Relaxed point defects in MgW4O12 (P1)

Each is one defect in a periodic cell, named by the atoms that it adds and removes. Nearby atoms may have rearranged, and its site needn't be the most stable one. Unless it was free, the lattice is the bulk crystal's, which may come from another functional.

One O vacancy (Mg4O47W16, net moment 2 μB), relaxed in r2SCAN+U:
67
Lattice="-10.2842 0.0209 0.007 5.1166 5.3217 -7.4447 -5.1531 -5.4768 -7.4403" pbc="T T T"
Mg -0.076 -0.156 -14.751
Mg -5.103 -0.196 -14.746
O -8.948 -1.197 -13.339
O -3.798 -1.196 -13.344
W -2.615 0.202 -12.901
W -7.705 0.295 -12.941
O -6.306 -0.936 -12.708
O -1.161 -0.831 -12.566
O -3.239 0.21 -11.101
O -8.232 0.279 -11.074
O -4.893 -2.631 -11.005
O -9.694 -2.411 -10.931
O -1.237 -0.902 -9.686
O -6.956 -3.652 -9.552
O -1.712 1.798 -9.56
O -6.907 2.045 -9.594
O -12.068 -3.397 -9.545
O -6.534 -0.877 -9.5
W -10.487 -2.664 -9.328
W -2.662 0.116 -9.305
W -7.742 0.532 -9.303
W -0.289 2.975 -9.311
W -5.422 -2.491 -9.238
W -5.157 2.949 -9.167
O -3.863 -1.214 -8.858
O -9.584 -4.201 -8.845
O -4.379 1.295 -8.765
O -3.715 4.082 -8.756
O 1.323 4.08 -8.829
O -4.379 -4.155 -8.676
O 0.835 0.981 -8.748
O -10.242 -1.847 -7.693
O -12.214 -5.047 -7.466
O -2.127 0.317 -7.457
O -5.776 -2.223 -7.369
O -7.154 0.409 -7.41
O -0.509 3.008 -7.42
O -7.198 -5.07 -7.339
Mg -5.135 -0.098 -7.333
O -5.68 3.219 -7.31
Mg -0.121 0.114 -7.187
O -9.422 -3.994 -6.061
O -3.787 -1.243 -5.978
O -4.302 -4.033 -5.946
O -4.216 1.323 -5.93
O 1.004 1.293 -5.911
O -8.758 -1.275 -5.715
W -5.227 -2.505 -5.495
O -1.05 -0.909 -5.47
W -2.688 0.261 -5.477
W -0.102 2.945 -5.455
W -5.168 3.009 -5.456
O -11.883 -3.454 -5.358
W -10.178 -2.391 -5.43
W -7.683 0.362 -5.444
O -6.867 -3.485 -5.162
O -6.22 -0.77 -5.213
O -1.599 1.696 -5.209
O -6.658 1.983 -5.095
O -9.901 -2.563 -3.673
O -3.051 0.032 -3.71
O -4.763 -2.598 -3.592
O -8.211 0.315 -3.567
O -6.3 -0.848 -2.167
O -1.043 -0.831 -2.068
W -2.625 0.205 -1.819
W -7.936 0.372 -1.762
